Relaxed structures: P-4m2 AlInP2(100) [zincblende (110)] on I4/mmm Cs2HgO2(001)

5 cells of AlInP2(100) on 6 of Cs2HgO2(001), with [02-1] along [2-10]; the film is strained by +2.8% and −2.5% in the plane and −0.5% along its normal. The learned potential PET-MAD placed the film on the substrate, for up to three pairs of terminations. DFT then relaxed up to 6 Å on each side of the interface, with the rest of the substrate held and the rest of the film rigid, and the same atoms of each slab alone.

The interface (25 Al, 36 Cs, 18 Hg, 25 In, 36 O and 50 P atoms), relaxed in r2SCAN+rVV10:
190
Lattice="4.3577 8.7154 0 -8.7154 8.7154 0 0 0 56" pbc="T T F"
Cs -2.174 2.185 7.363
Cs -6.531 6.543 7.363
Cs -2.173 6.543 7.363
Cs 2.184 6.543 7.363
Cs -6.531 10.9 7.363
Cs -2.174 10.9 7.363
O -4.349 4.367 7.921
O 0.009 4.367 7.921
O -8.707 8.725 7.921
O -4.349 8.725 7.921
O 0.009 8.725 7.921
O -4.349 13.082 7.921
Hg -4.354 4.362 9.886
Hg 0.004 4.362 9.886
Hg -8.711 8.72 9.886
Hg -4.354 8.72 9.886
Hg 0.004 8.72 9.886
Hg -4.354 13.078 9.886
O 0 0 11.854
O -4.358 4.358 11.854
O 0 4.358 11.854
O -4.358 8.715 11.854
O 0 8.715 11.854
O -4.358 13.073 11.854
Cs -2.179 2.179 12.268
Cs -6.536 6.537 12.268
Cs -2.179 6.536 12.268
Cs 2.179 6.536 12.268
Cs -6.536 10.894 12.268
Cs -2.179 10.894 12.268
Cs 0 0 14.764
Cs -4.358 4.358 14.764
Cs 0 4.358 14.764
Cs -4.358 8.715 14.764
Cs 0 8.715 14.764
Cs -4.358 13.073 14.764
O -2.179 2.179 15.177
O -6.536 6.537 15.177
O -2.179 6.536 15.177
O 2.179 6.536 15.177
O -6.536 10.894 15.177
O -2.179 10.894 15.177
Hg -2.179 2.179 17.161
Hg -6.537 6.537 17.161
Hg -2.179 6.536 17.161
Hg 2.179 6.536 17.161
Hg -6.536 10.894 17.161
Hg -2.179 10.894 17.161
O -2.179 2.179 19.144
O -6.537 6.537 19.144
O -2.179 6.536 19.144
O 2.179 6.536 19.144
O -6.536 10.894 19.144
O -2.179 10.894 19.144
Cs 0 0 19.557
Cs -4.358 4.358 19.557
Cs 0 4.358 19.557
Cs -4.358 8.715 19.557
Cs 0 8.715 19.557
Cs -4.358 13.073 19.557
Cs -2.179 2.179 22.053
Cs -6.537 6.537 22.053
Cs -2.179 6.536 22.053
Cs 2.179 6.536 22.053
Cs -6.536 10.894 22.053
Cs -2.179 10.894 22.053
O -4.351 4.358 22.444
O -8.708 8.719 22.446
O 0.001 8.721 22.436
O -4.359 13.074 22.439
O 0 4.361 22.466
O -4.353 8.725 22.46
Hg 0.003 4.371 24.436
Hg -0.03 8.71 24.404
Hg 4.34 8.709 24.414
Hg -4.359 8.755 24.429
Hg -0.001 13.035 24.412
Hg -4.387 13.06 24.407
O 0.004 4.383 26.392
O -0.059 8.696 26.356
O 4.307 8.692 26.368
O -4.368 8.769 26.383
O -0.02 13.005 26.365
O -4.407 13.058 26.359
Cs -2.177 15.237 26.785
Cs 2.156 10.832 26.933
Cs -2.212 6.534 26.965
Cs 2.146 6.553 27.016
Cs -6.602 10.944 27.073
Cs -2.216 10.905 27.055
P -0.525 2.699 30.336
P -3.137 7.941 30.349
P 0.353 9.67 30.324
P -5.751 13.152 30.326
P -2.256 14.883 30.379
Al -2.732 2.754 31.081
Al 0.757 4.499 31.064
Al -5.34 7.983 31.083
Al -1.842 9.723 31.096
Al -4.471 14.949 31.075
In 0.121 1.397 32.456
In -2.484 6.631 32.462
In 0.999 8.376 32.454
In -5.107 11.861 32.456
In -1.607 13.588 32.489
P -3.501 4.313 32.638
P -0.02 6.056 32.624
P 3.461 7.794 32.626
P -6.128 9.545 32.63
P -2.642 11.281 32.638
P -0.552 2.751 34.54
P -3.17 7.98 34.543
P 0.318 9.724 34.539
P -5.784 13.211 34.54
P -2.3 14.957 34.548
Al -2.902 3.098 34.605
Al 0.579 4.844 34.599
Al -5.521 8.331 34.602
Al -2.035 10.069 34.606
Al -4.652 15.302 34.601
In 0.133 1.373 36.567
P -3.503 4.293 36.566
P -0.017 6.036 36.566
In -2.482 6.602 36.567
P 3.469 7.779 36.566
In 1.004 8.345 36.567
P -6.118 9.522 36.566
P -2.632 11.265 36.566
In -5.096 11.831 36.567
In -1.61 13.574 36.567
P -0.572 2.774 38.556
Al -2.919 3.111 38.556
Al 0.567 4.854 38.556
P -3.187 8.003 38.556
Al -5.534 8.34 38.556
P 0.299 9.746 38.556
Al -2.047 10.083 38.556
P -5.802 13.232 38.556
P -2.316 14.975 38.556
Al -4.662 15.313 38.556
In 0.133 1.373 40.546
P -3.503 4.293 40.545
P -0.017 6.036 40.545
In -2.482 6.602 40.546
P 3.469 7.779 40.545
In 1.004 8.345 40.546
P -6.118 9.522 40.545
P -2.632 11.265 40.545
In -5.096 11.831 40.546
In -1.61 13.574 40.546
P -0.572 2.774 42.535
Al -2.919 3.111 42.535
Al 0.567 4.854 42.535
P -3.187 8.003 42.535
Al -5.534 8.34 42.535
P 0.299 9.746 42.535
Al -2.047 10.083 42.535
P -5.802 13.232 42.535
P -2.316 14.975 42.535
Al -4.662 15.313 42.535
In 0.14 1.356 44.491
P -3.49 4.261 44.538
P -0.004 6.005 44.538
In -2.474 6.586 44.491
P 3.482 7.748 44.538
In 1.012 8.329 44.491
P -6.105 9.491 44.538
P -2.619 11.234 44.538
In -5.089 11.815 44.491
In -1.603 13.558 44.491
P -0.56 2.757 46.522
P -3.174 7.987 46.522
P 0.312 9.73 46.522
P -5.789 13.216 46.522
P -2.303 14.959 46.522
Al -2.906 3.094 46.571
Al 0.581 4.837 46.571
Al -5.52 8.323 46.571
Al -2.034 10.066 46.571
Al -4.649 15.296 46.571
In 0.322 0.99 48.041
In -2.293 6.219 48.041
In 1.194 7.962 48.041
In -4.907 11.448 48.041
In -1.421 13.191 48.041
P -3.421 4.119 48.644
P 0.066 5.862 48.644
P 3.552 7.605 48.644
P -6.035 9.348 48.644
P -2.549 11.091 48.644

The strained slab of P-4m2 AlInP2(100) [zincblende (110)] alone (25 Al, 25 In and 50 P atoms), relaxed in r2SCAN+rVV10:
100
Lattice="4.3577 8.7154 0 -8.7154 8.7154 0 0 0 32" pbc="T T F"
P -0.522 2.682 6.84
P -3.136 7.912 6.841
P 0.35 9.654 6.84
P -5.751 13.14 6.84
P -2.265 14.884 6.841
Al -2.74 2.761 7.541
Al 0.746 4.504 7.541
Al -5.355 7.99 7.542
Al -1.868 9.733 7.541
Al -4.484 14.962 7.541
In 0.127 1.383 8.952
In -2.488 6.612 8.952
In 0.999 8.355 8.951
In -5.103 11.842 8.951
In -1.616 13.585 8.952
P -3.512 4.304 9.123
P -0.026 6.047 9.123
P 3.46 7.79 9.123
P -6.127 9.533 9.123
P -2.641 11.276 9.123
P -0.554 2.743 11.035
P -3.168 7.972 11.035
P 0.318 9.715 11.035
P -5.783 13.201 11.035
P -2.296 14.944 11.035
Al -2.908 3.093 11.097
Al 0.579 4.836 11.097
Al -5.522 8.322 11.097
Al -2.036 10.065 11.097
Al -4.65 15.294 11.097
In 0.134 1.362 13.059
P -3.503 4.282 13.059
P -0.017 6.025 13.059
In -2.481 6.591 13.059
P 3.47 7.768 13.059
In 1.005 8.334 13.059
P -6.117 9.512 13.059
P -2.631 11.255 13.059
In -5.096 11.82 13.059
In -1.609 13.563 13.059
P -0.572 2.763 15.048
Al -2.918 3.1 15.049
Al 0.568 4.843 15.049
P -3.186 7.992 15.048
Al -5.533 8.329 15.049
P 0.3 9.735 15.048
Al -2.047 10.073 15.049
P -5.801 13.222 15.048
P -2.315 14.965 15.048
Al -4.661 15.302 15.049
In 0.134 1.362 17.038
P -3.503 4.282 17.038
P -0.017 6.025 17.038
In -2.481 6.591 17.038
P 3.47 7.768 17.038
In 1.005 8.334 17.038
P -6.117 9.512 17.038
P -2.631 11.255 17.038
In -5.096 11.82 17.038
In -1.609 13.563 17.038
P -0.572 2.763 19.027
Al -2.918 3.1 19.027
Al 0.568 4.843 19.027
P -3.186 7.992 19.027
Al -5.533 8.329 19.027
P 0.3 9.735 19.027
Al -2.047 10.073 19.027
P -5.801 13.222 19.027
P -2.315 14.965 19.027
Al -4.661 15.302 19.027
In 0.141 1.346 20.983
P -3.49 4.251 21.03
P -0.004 5.994 21.03
In -2.474 6.575 20.983
P 3.483 7.737 21.03
In 1.012 8.318 20.983
P -6.104 9.48 21.03
P -2.618 11.223 21.03
In -5.088 11.804 20.983
In -1.602 13.547 20.983
P -0.559 2.747 23.014
P -3.173 7.976 23.014
P 0.313 9.719 23.014
P -5.788 13.205 23.014
P -2.302 14.948 23.014
Al -2.905 3.083 23.064
Al 0.581 4.826 23.064
Al -5.519 8.312 23.064
Al -2.033 10.056 23.064
Al -4.648 15.285 23.064
In 0.323 0.979 24.534
In -2.292 6.208 24.534
In 1.194 7.951 24.534
In -4.906 11.438 24.534
In -1.42 13.181 24.534
P -3.42 4.108 25.136
P 0.066 5.851 25.136
P 3.553 7.594 25.136
P -6.034 9.337 25.136
P -2.548 11.08 25.136

The interface (25 Al, 36 Cs, 18 Hg, 25 In, 36 O and 50 P atoms), relaxed in r2SCAN+rVV10:
190
Lattice="4.3577 8.7154 0 -8.7154 8.7154 0 0 0 56" pbc="T T F"
Cs -2.174 2.185 7.388
Cs -6.531 6.543 7.388
Cs -2.173 6.543 7.388
Cs 2.184 6.543 7.388
Cs -6.531 10.9 7.388
Cs -2.174 10.9 7.388
O -4.349 4.367 7.946
O 0.009 4.367 7.946
O -8.707 8.725 7.946
O -4.349 8.725 7.946
O 0.009 8.725 7.946
O -4.349 13.082 7.946
Hg -4.354 4.362 9.911
Hg 0.004 4.362 9.911
Hg -8.711 8.72 9.911
Hg -4.354 8.72 9.911
Hg 0.004 8.72 9.911
Hg -4.354 13.078 9.911
O 0 0 11.879
O -4.358 4.358 11.879
O 0 4.358 11.879
O -4.358 8.715 11.879
O 0 8.715 11.879
O -4.358 13.073 11.879
Cs -2.179 2.179 12.293
Cs -6.536 6.537 12.293
Cs -2.179 6.536 12.293
Cs 2.179 6.536 12.293
Cs -6.536 10.894 12.293
Cs -2.179 10.894 12.293
Cs 0 0 14.788
Cs -4.358 4.358 14.788
Cs 0 4.358 14.788
Cs -4.358 8.715 14.788
Cs 0 8.715 14.788
Cs -4.358 13.073 14.788
O -2.179 2.179 15.202
O -6.536 6.537 15.202
O -2.179 6.536 15.202
O 2.179 6.536 15.202
O -6.536 10.894 15.202
O -2.179 10.894 15.202
Hg -2.179 2.179 17.185
Hg -6.537 6.537 17.185
Hg -2.179 6.536 17.185
Hg 2.179 6.536 17.185
Hg -6.536 10.894 17.185
Hg -2.179 10.894 17.185
O -2.179 2.179 19.169
O -6.537 6.537 19.169
O -2.179 6.536 19.169
O 2.179 6.536 19.169
O -6.536 10.894 19.169
O -2.179 10.894 19.169
Cs 0 0 19.582
Cs -4.358 4.358 19.582
Cs 0 4.358 19.582
Cs -4.358 8.715 19.582
Cs 0 8.715 19.582
Cs -4.358 13.073 19.582
Cs -2.179 2.179 22.078
Cs -6.537 6.537 22.078
Cs -2.179 6.536 22.078
Cs 2.179 6.536 22.078
Cs -6.536 10.894 22.078
Cs -2.179 10.894 22.078
O -0.001 0.004 22.467
O 0.003 4.354 22.47
O -4.352 8.717 22.481
O -0.001 8.721 22.506
O -4.359 13.075 22.509
O -0.006 13.073 22.466
Hg 0.016 4.317 24.438
Hg -4.356 8.705 24.448
Hg 4.348 8.719 24.436
Hg -0.017 13.064 24.435
Hg 0.004 8.758 24.475
Hg -4.33 13.092 24.478
O 0.021 4.293 26.394
O -4.369 8.685 26.407
O 4.343 8.716 26.391
O 0.014 8.781 26.435
O -4.303 13.109 26.438
O -0.015 13.067 26.39
Cs -2.161 6.511 26.775
Cs 2.174 6.537 26.919
Cs -6.502 10.84 26.915
Cs -2.185 2.195 27.023
Cs -6.54 6.569 27.014
Cs -2.186 10.948 27.059
P 1.614 7.856 30.345
P -7.973 9.587 30.313
P -4.509 11.326 30.317
P -1.011 13.074 30.295
P -1.87 6.087 30.353
In -4.241 6.467 30.904
In -0.755 8.216 30.895
In 2.75 9.954 30.947
In -6.867 11.702 30.937
In -3.378 13.435 30.894
Al -1.37 5.085 32.429
Al 2.12 6.832 32.413
P -5.119 8.224 32.441
Al -7.468 8.573 32.395
P -1.639 9.974 32.43
Al -3.991 10.316 32.395
Al -0.51 12.066 32.386
P -4.245 15.198 32.437
P -2.514 3.003 32.451
P 0.98 4.747 32.464
P -1.95 6.244 34.448
P 1.535 7.98 34.443
P -8.049 9.719 34.435
P -4.557 11.464 34.436
P -1.075 13.206 34.433
In -4.418 6.811 34.468
In -0.93 8.564 34.462
In 2.557 10.297 34.473
In -7.023 12.036 34.479
In -3.54 13.787 34.466
P -2.507 2.996 36.44
P 0.979 4.739 36.44
Al -1.367 5.076 36.44
Al 2.119 6.819 36.44
P -5.121 8.225 36.44
Al -7.468 8.562 36.44
P -1.635 9.968 36.44
Al -3.982 10.305 36.44
Al -0.495 12.048 36.44
P -4.25 15.197 36.44
P -1.951 6.258 38.429
In -4.416 6.824 38.43
P 1.535 8.001 38.429
In -0.93 8.567 38.43
P -8.052 9.744 38.429
In 2.556 10.31 38.43
P -4.566 11.487 38.429
In -7.03 12.053 38.43
P -1.08 13.23 38.429
In -3.544 13.796 38.43
P -2.507 2.996 40.419
P 0.979 4.739 40.419
Al -1.367 5.076 40.419
Al 2.119 6.819 40.419
P -5.121 8.225 40.419
Al -7.468 8.562 40.419
P -1.635 9.968 40.419
Al -3.982 10.305 40.419
Al -0.495 12.048 40.419
P -4.25 15.197 40.419
P -1.951 6.258 42.408
In -4.416 6.824 42.408
P 1.535 8.001 42.408
In -0.93 8.567 42.408
P -8.052 9.744 42.408
In 2.556 10.31 42.408
P -4.566 11.487 42.408
In -7.03 12.053 42.408
P -1.08 13.23 42.408
In -3.544 13.796 42.408
P -2.49 2.979 44.425
P 0.997 4.722 44.425
Al -1.354 5.066 44.368
Al 2.132 6.809 44.368
P -5.104 8.209 44.425
Al -7.455 8.553 44.368
P -1.618 9.952 44.425
Al -3.969 10.296 44.368
Al -0.483 12.039 44.368
P -4.233 15.181 44.425
P -1.96 6.282 46.332
P 1.526 8.025 46.332
P -8.061 9.768 46.332
P -4.575 11.511 46.332
P -1.089 13.254 46.332
In 1.68 3.358 46.504
In -4.421 6.844 46.504
In -0.935 8.587 46.504
In 2.551 10.331 46.504
In -3.549 13.817 46.504
Al -1.19 4.744 47.916
Al 2.296 6.487 47.916
Al -7.29 8.23 47.916
Al -3.804 9.973 47.916
Al -0.318 11.716 47.916
P -2.458 2.921 48.604
P 1.028 4.664 48.604
P -5.073 8.15 48.604
P -1.587 9.893 48.604
P -4.201 15.123 48.604

The strained slab of P-4m2 AlInP2(100) [zincblende (110)] alone (25 Al, 25 In and 50 P atoms), relaxed in r2SCAN+rVV10:
100
Lattice="4.3577 8.7154 0 -8.7154 8.7154 0 0 0 32" pbc="T T F"
P -1.876 6.102 6.858
P 1.61 7.845 6.858
P -7.977 9.588 6.858
P -4.491 11.331 6.858
P -1.005 13.074 6.858
In -4.239 6.47 7.445
In -0.752 8.213 7.445
In 2.734 9.956 7.445
In -6.853 11.699 7.445
In -3.367 13.442 7.445
Al -1.369 5.09 8.931
Al 2.117 6.833 8.932
Al -7.47 8.575 8.932
Al -3.984 10.319 8.932
Al -0.498 12.062 8.932
P -2.505 3.003 8.98
P 0.982 4.746 8.979
P -5.119 8.232 8.98
P -1.633 9.975 8.979
P -4.247 15.204 8.98
P -1.948 6.243 10.973
In -4.415 6.822 11.002
P 1.539 7.987 10.973
In -0.929 8.565 11.002
P -8.048 9.73 10.973
In 2.558 10.308 11.001
P -4.562 11.473 10.973
In -7.029 12.052 11.001
P -1.076 13.216 10.973
In -3.543 13.794 11.002
P -2.51 3.007 12.973
P 0.977 4.75 12.973
Al -1.37 5.087 12.973
Al 2.116 6.83 12.973
P -5.124 8.236 12.973
Al -7.471 8.573 12.973
P -1.638 9.979 12.973
Al -3.985 10.316 12.973
Al -0.498 12.059 12.973
P -4.253 15.208 12.973
P -1.954 6.269 14.962
In -4.419 6.835 14.963
P 1.532 8.012 14.962
In -0.933 8.578 14.963
P -8.055 9.755 14.962
In 2.554 10.321 14.963
P -4.569 11.498 14.962
In -7.033 12.064 14.963
P -1.083 13.241 14.962
In -3.547 13.807 14.963
P -2.51 3.007 16.952
P 0.977 4.75 16.952
Al -1.37 5.087 16.952
Al 2.116 6.83 16.952
P -5.124 8.236 16.952
Al -7.471 8.573 16.952
P -1.638 9.979 16.952
Al -3.985 10.316 16.952
Al -0.498 12.059 16.952
P -4.253 15.208 16.952
P -1.954 6.269 18.941
In -4.419 6.835 18.942
P 1.532 8.012 18.941
In -0.933 8.578 18.942
P -8.055 9.755 18.941
In 2.554 10.321 18.942
P -4.569 11.498 18.941
In -7.033 12.064 18.942
P -1.083 13.241 18.941
In -3.547 13.807 18.942
Al -1.357 5.077 20.901
Al 2.129 6.821 20.901
Al -7.458 8.564 20.901
Al -3.972 10.307 20.901
Al -0.485 12.05 20.901
P -2.492 2.99 20.958
P 0.994 4.734 20.958
P -5.107 8.22 20.958
P -1.621 9.963 20.958
P -4.235 15.192 20.958
P -1.963 6.293 22.865
P 1.523 8.036 22.865
P -8.064 9.779 22.865
P -4.578 11.522 22.865
P -1.092 13.265 22.865
In 1.677 3.369 23.037
In -4.424 6.855 23.037
In -0.938 8.599 23.037
In 2.549 10.342 23.037
In -3.552 13.828 23.037
Al -1.192 4.755 24.45
Al 2.294 6.498 24.45
Al -7.293 8.241 24.45
Al -3.807 9.984 24.45
Al -0.321 11.727 24.45
P -2.461 2.932 25.137
P 1.025 4.675 25.137
P -5.076 8.161 25.137
P -1.59 9.904 25.137
P -4.204 15.134 25.137
